Relaxed structures from a DFT study of one Ga atom on free-standing graphene with a divacancy rebuilt as three pentagons and three heptagons

They can include metastable forms and reference structures, such as a clean host or a free molecule. Learned potentials proposed many of the starting structures, and made any amorphous part.

A slab (C70Ga), relaxed in r2SCAN+rVV10:
71
Lattice="14.7285 0 0 -7.3642 12.7552 0 0 0 14" pbc="T T F"
C 0.017 0.032 5.925
C 1.488 0.015 5.922
C 3.749 0.697 5.916
C 6.209 0.706 5.912
C 8.701 0.711 5.913
C 11.247 0.721 5.916
C 2.425 1.208 5.921
C -0.733 1.298 5.919
C 4.96 1.405 5.916
C 7.442 1.413 5.912
C 9.948 1.419 5.91
C 12.473 1.5 5.913
C -0.168 2.705 5.916
C 2.361 2.657 5.927
C 4.904 2.807 5.925
C 7.386 2.831 5.915
C 9.846 2.846 5.904
C 12.251 2.897 5.903
C 1.118 3.374 5.925
C 3.615 3.432 5.933
C 6.134 3.525 5.925
C -1.273 3.597 5.905
C 8.603 3.553 5.91
C 11.03 3.595 5.899
C 1.162 4.848 5.929
C 3.626 4.862 5.944
C 6.122 4.941 5.936
C -1.265 4.999 5.905
C 8.581 4.982 5.913
C 11.012 5.023 5.899
C 2.396 5.572 5.943
C 4.864 5.602 5.949
C -2.495 5.732 5.9
C -0.023 5.652 5.919
C 7.348 5.676 5.929
C 9.782 5.74 5.906
C -0.016 7.076 5.922
C 7.339 7.101 5.938
C -2.499 7.152 5.904
C 9.765 7.181 5.911
C -1.244 7.814 5.912
C 1.216 7.774 5.938
C -3.737 7.892 5.906
C 8.528 7.913 5.927
C -1.227 9.228 5.913
C 1.239 9.203 5.935
C -3.747 9.326 5.909
C 8.494 9.374 5.929
C 0.021 9.924 5.921
C 2.478 9.908 5.944
C -2.461 9.951 5.908
C -5.001 10.101 5.915
C 7.197 10.054 5.938
C 0.078 11.343 5.917
C 2.587 11.343 5.934
C 5.106 11.261 5.94
C -2.404 11.351 5.91
C 6.621 11.47 5.95
C -4.94 11.553 5.918
C -1.158 12.049 5.911
C 1.334 12.048 5.92
C 3.869 12.045 5.933
C -3.619 12.059 5.913
C 2.417 7.015 5.95
C 4.871 7.022 5.961
C 3.644 7.731 5.962
C 6.098 7.743 5.96
C 3.655 9.154 5.963
C 6.091 9.158 5.961
C 4.883 9.855 5.963
Ga 6.131 10.619 8.101

A slab (C70Ga), relaxed in r2SCAN+rVV10:
71
Lattice="14.7285 0 0 -7.3642 12.7552 0 0 0 14" pbc="T T F"
C 1.096 3.377 5.949
C 1.136 4.841 5.949
C 6.591 11.46 5.948
C 7.331 12.741 5.865
C 3.719 0.692 5.986
C 6.18 0.702 5.989
C 8.673 0.704 5.98
C 11.218 0.715 5.971
C 2.398 1.205 5.968
C 13.959 1.285 5.968
C 4.934 1.401 5.986
C 7.414 1.407 5.982
C 9.919 1.413 5.975
C 12.433 1.496 5.973
C -0.193 2.701 5.957
C 2.339 2.659 5.955
C 4.878 2.801 5.971
C 7.36 2.827 5.973
C 9.817 2.84 5.971
C 12.222 2.891 5.97
C 3.587 3.426 5.958
C 6.108 3.523 5.967
C 8.577 3.548 5.968
C -1.298 3.588 5.964
C 11 3.59 5.969
C 3.601 4.862 5.953
C 6.095 4.938 5.958
C -1.291 4.995 5.96
C 8.554 4.976 5.96
C 10.985 5.018 5.963
C -0.051 5.646 5.953
C 2.372 5.571 5.95
C 4.838 5.6 5.954
C -2.52 5.725 5.961
C 7.32 5.671 5.955
C 9.755 5.736 5.958
C 2.393 7.011 5.955
C 4.843 7.019 5.955
C -2.526 7.146 5.958
C -0.041 7.072 5.956
C 7.315 7.1 5.952
C 9.736 7.176 5.954
C 3.62 7.726 5.958
C -1.27 7.809 5.96
C 1.191 7.769 5.959
C 6.072 7.751 5.954
C -3.765 7.885 5.957
C 8.499 7.904 5.951
C -1.253 9.223 5.97
C 1.214 9.197 5.967
C 3.639 9.156 5.964
C 6.066 9.155 5.956
C -3.774 9.319 5.965
C 8.454 9.373 5.952
C -2.487 9.944 5.975
C -0.005 9.918 5.974
C 2.453 9.906 5.968
C 4.858 9.853 5.961
C 7.169 10.041 5.953
C -5.028 10.094 5.964
C -2.428 11.344 5.987
C 0.052 11.337 5.982
C 2.558 11.334 5.972
C 5.073 11.251 5.96
C -4.959 11.537 5.977
C -1.184 12.044 5.989
C 1.309 12.041 5.979
C 3.853 12.03 5.966
C -3.645 12.052 5.988
C -5.904 12.753 5.971
Ga 0.177 0.361 8.135

A slab (C70Ga), relaxed in r2SCAN+rVV10:
71
Lattice="14.7285 0 0 -7.3642 12.7552 0 0 0 14" pbc="T T F"
C -2.456 7.135 6.247
C 9.812 7.138 6.232
C -3.684 7.857 6.204
C -3.668 9.285 6.185
C -2.381 9.914 6.231
C -4.898 10.039 6.178
C -2.302 11.313 6.248
C -4.769 11.493 6.161
C -3.473 12.031 6.202
C -5.645 12.669 6.244
C 3.846 0.662 6.314
C 8.583 4.98 6.34
C 11.015 5.032 6.257
C -2.477 5.726 6.262
C 9.795 5.726 6.258
C -1.192 7.788 6.337
C 8.587 7.836 6.308
C -1.166 9.196 6.334
C 8.587 9.264 6.293
C 6.252 0.69 6.409
C 2.507 1.143 6.379
C 5.016 1.393 6.399
C 8.592 3.558 6.413
C 10.989 3.631 6.378
C -1.252 5.012 6.379
C 7.355 5.669 6.412
C 7.364 7.094 6.429
C -1.093 12.033 6.365
C 7.458 1.413 6.482
C 4.921 2.791 6.483
C 7.388 2.831 6.46
C 9.823 2.861 6.474
C 12.19 2.98 6.536
C 3.624 3.399 6.548
C 6.14 3.522 6.478
C -1.303 3.641 6.521
C 6.133 4.933 6.5
C 0.006 5.635 6.491
C 0.027 7.054 6.463
C 0.071 9.901 6.467
C 7.342 9.881 6.488
C 0.113 11.322 6.472
Ga 7.525 11.757 6.474
C 8.693 0.712 6.586
C 2.369 2.603 6.559
C 1.181 4.819 6.612
C 3.644 4.838 6.609
C 2.419 5.551 6.624
C 4.881 5.592 6.594
C 2.448 6.994 6.644
C 1.252 7.752 6.582
C 6.128 7.754 6.615
C 1.275 9.179 6.607
C 1.324 12.045 6.612
C 9.916 1.443 6.657
C 1.125 3.345 6.696
C 4.898 7.012 6.665
C 3.674 7.716 6.711
C 6.151 9.17 6.734
C -0.223 2.766 6.829
C 3.691 9.144 6.824
C 2.495 9.895 6.769
C 2.532 11.334 6.793
C 11.175 0.772 6.918
C 12.331 1.655 6.907
C 4.908 9.846 6.997
C 3.744 12.053 7.036
C 13.794 1.556 7.183
C 4.868 11.221 7.317
C 13.902 0.301 7.732
C 5.95 11.958 7.839
